Relaxed surfaces of LaInSe2 (Amm2)

Miller indices refer to the conventional cell with roughly a = 4.4 Å, b = 4.2 Å, c = 11.4 Å. A slab's termination, or an adsorbate's site, needn't be the most stable one. Unless it was free, the lattice is the bulk crystal's, which may come from another functional.

A (111) slab (5 In, 5 La and 10 Se atoms), relaxed in r2SCAN+rVV10 with the first 4 atoms held:
20
Lattice="6.0516 0 0 -1.4347 5.9058 0 0 0 28.2093" pbc="T T F"
La 3.181 5.183 13.681
Se 4.509 2.378 13.849
Se 1.616 0.018 14.52
In 0.927 2.978 14.528
Se -0.148 3.073 7.886
La 0.167 0.008 8.077
Se 3.115 0.73 8.473
In 2.232 3.859 8.749
La 4.574 2.574 10.715
Se 4.504 5.695 10.936
Se 1.594 3.371 11.478
In 2.292 0.538 11.799
La 3.219 1.855 16.69
Se 3.083 4.971 16.724
Se 0.243 2.638 17.39
In -0.584 5.66 17.645
La 1.807 4.535 19.518
Se 3.181 1.708 19.653
Se 4.74 5.178 20.28
In -0.2 2.001 20.38

A (100) slab (8 In, 8 La and 16 Se atoms), relaxed in r2SCAN+rVV10:
32
Lattice="4.167 0 0 0 11.3632 0 0 0 33.3367" pbc="T T F"
In 0 2.355 7.743
Se 0 5.006 7.903
La 2.084 5.718 9.814
Se 0 8.288 9.932
Se 2.084 2.158 9.966
La 0 11.305 10.297
In 2.084 8.087 12.044
Se 0 5.045 12.136
In 0 2.43 12.335
Se 2.084 10.708 12.391
La 2.084 5.723 14.341
Se 2.084 2.47 14.449
Se 0 8.137 14.448
La 0 0.023 14.579
Se 0 5.059 16.585
In 2.084 8.113 16.573
In 0 2.431 16.764
Se 2.084 10.741 16.752
La 2.084 5.705 18.758
Se 2.084 2.456 18.889
Se 0 8.152 18.888
La 0 0.042 18.996
Se 0 5.026 20.946
In 2.084 8.111 21.002
Se 2.084 10.727 21.2
In 0 2.405 21.293
La 2.084 5.623 23.039
Se 2.084 2.607 23.405
Se 0 7.84 23.371
La 0 0.036 23.523
Se 2.084 10.688 25.434
In 2.084 8.037 25.594

A (001) slab (3 In, 3 La and 6 Se atoms), relaxed in r2SCAN+rVV10 with the first 4 atoms held:
12
Lattice="4.167 0 0 0 4.4242 0 0 0 30.0845" pbc="T T F"
Se 2.084 0 13.502
In 0 2.212 13.533
La 0 0 15.933
Se 2.084 2.212 16.583
Se 0 0 7.82
In 2.084 2.212 7.871
La 2.084 0 10.31
Se 0 2.212 10.885
Se 0 0 19.171
In 2.084 2.212 19.234
La 2.084 0 21.647
Se 0 2.212 22.404

A (211) slab (7 In, 7 La and 14 Se atoms), relaxed in r2SCAN+rVV10 with the first 10 atoms held:
28
Lattice="6.0516 0 0 -2.8693 8.9887 0 0 0 28.597" pbc="T T F"
In 0.927 7.18 12.117
La 4.615 3.405 12.524
Se 1.616 4.379 13.075
Se -0.108 0.808 13.597
In 2.362 1.597 14.043
La 3.181 6.811 14.449
Se 0.181 7.785 15
Se 4.509 4.214 15.522
In 0.927 5.003 15.968
La 4.615 1.227 16.375
Se -1.721 8.345 7.854
In 3.593 0.338 8.204
La -1.357 5.69 8.905
Se 1.56 6.55 9.216
Se -0.199 3 9.737
In 2.208 3.868 10.278
La 6.025 0.059 10.52
Se 3.017 0.97 11.161
Se -1.573 6.412 11.717
Se 1.652 2.214 16.944
Se 3.055 7.588 17.395
In -0.529 8.305 17.843
La 3.192 4.569 18.261
Se 0.355 5.655 18.928
Se 4.625 2.083 19.3
In 1.305 2.355 20.016
La 1.661 8.26 20.033
Se -1.392 8.649 20.723

A (015) slab (7 In, 7 La and 14 Se atoms), relaxed in r2SCAN+rVV10 with the first 10 atoms held:
28
Lattice="4.4242 0 0 0 11.8661 0 0 0 29.7181" pbc="T T F"
Se 0 1.556 12.781
Se 2.212 6.689 13.491
In 2.212 11.607 13.806
La 0 4.549 13.917
Se 0 9.763 14.776
Se 2.212 3.031 15.486
In 2.212 7.949 15.801
La 0 0.89 15.913
Se 0 6.105 16.771
Se 2.212 11.239 17.481
In 2.212 8.563 7.246
In 2.212 5.934 9.063
Se 0 9.125 9.063
Se 2.212 1.956 9.326
La 0 0.142 10.103
Se 0 5.464 10.816
Se 2.212 10.342 11.508
In 2.212 3.222 11.684
La 0 8.277 12.03
In 2.212 4.248 17.86
La 0 9.071 18.082
Se 0 2.512 18.606
Se 2.212 7.627 19.632
La 0 5.519 19.847
In 2.212 0.224 19.966
Se 0 10.751 20.83
La 0 1.956 21.433
Se 2.212 4.016 21.565

A (001) slab (9 In, 9 La and 18 Se atoms), relaxed in r2SCAN+rVV10 with the first 12 atoms held:
36
Lattice="4.167 0 0 0 13.2725 0 0 0 30.0845" pbc="T T F"
Se 2.084 0 13.502
In 0 2.212 13.533
Se 2.084 4.424 13.502
In 0 6.636 13.533
Se 2.084 8.848 13.502
In 0 11.06 13.533
La 0 0 15.933
La 0 4.424 15.933
La 0 8.848 15.933
Se 2.084 2.212 16.583
Se 2.084 6.636 16.583
Se 2.084 11.06 16.583
In 1.631 11.06 6.597
Se 3.853 4.424 7.751
In 1.253 2.176 7.948
In 1.253 6.673 7.948
Se 4.066 9.071 7.977
Se 4.066 13.049 7.977
La 2.073 4.424 10.283
La 2.083 8.856 10.302
La 2.083 13.265 10.302
Se 4.136 2.22 10.871
Se 4.136 6.628 10.871
Se 0.002 11.06 10.893
Se 4.165 0 19.142
Se 4.165 4.424 19.14
Se 4.165 8.849 19.142
In 1.8 2.212 19.246
In 1.8 6.636 19.246
In 1.803 11.06 19.244
La 2.227 -0.001 21.624
La 2.228 4.424 21.624
La 2.227 8.849 21.624
Se 0.121 2.212 22.385
Se 0.121 6.636 22.385
Se 0.12 11.06 22.386

A (010) slab (14 In, 14 La and 28 Se atoms), relaxed in r2SCAN+rVV10:
56
Lattice="8.8484 0 0 0 11.3632 0 0 0 30.2245" pbc="T T F"
Se 0.047 3.129 7.918
Se 2.344 6.32 7.894
In 2.349 9.011 7.983
La 0.071 0.237 8.164
In 6.688 3.265 9.735
La 0.164 5.755 9.772
Se 8.812 8.944 9.802
Se 6.621 0.615 9.89
Se 2.231 0.584 9.982
In 2.126 3.198 9.96
La 4.277 5.778 10.018
Se 4.389 8.828 9.964
In 2.231 8.957 11.843
Se 8.766 3.311 11.853
Se 6.675 6.308 11.923
In 6.612 8.932 11.921
La 4.449 0.012 11.956
Se 2.133 6.317 12.019
La 8.826 11.33 12.039
Se 4.422 3.268 12.072
Se 4.414 8.921 14.03
Se 6.625 0.645 14.087
Se 2.196 0.65 14.06
In 2.229 3.288 14.145
In 6.574 3.274 14.087
La 8.806 5.643 14.073
La 4.429 5.712 14.071
Se 8.803 8.926 14.109
Se 4.379 3.244 16.116
Se 2.201 6.326 16.138
In 2.15 8.955 16.137
In 6.653 8.969 16.079
La 0.005 0.03 16.154
Se 8.838 3.239 16.194
Se 6.62 6.332 16.164
La 4.382 11.324 16.152
Se 6.557 0.635 18.206
La 4.402 5.649 18.186
Se 8.846 8.95 18.153
Se 2.251 0.627 18.302
In 2.188 3.251 18.303
La 0.025 5.694 18.269
In 6.655 3.275 18.381
Se 4.342 8.992 18.371
La 8.702 0.096 20.207
Se 6.655 6.266 20.242
Se 8.813 3.147 20.261
Se 2.196 6.297 20.335
In 6.55 8.879 20.264
Se 4.387 3.263 20.423
La 4.588 0.073 20.452
In 2.263 8.947 20.489
La 4.495 5.919 22.061
In 6.773 3.329 22.242
Se 6.768 0.638 22.331
Se 4.471 8.81 22.307
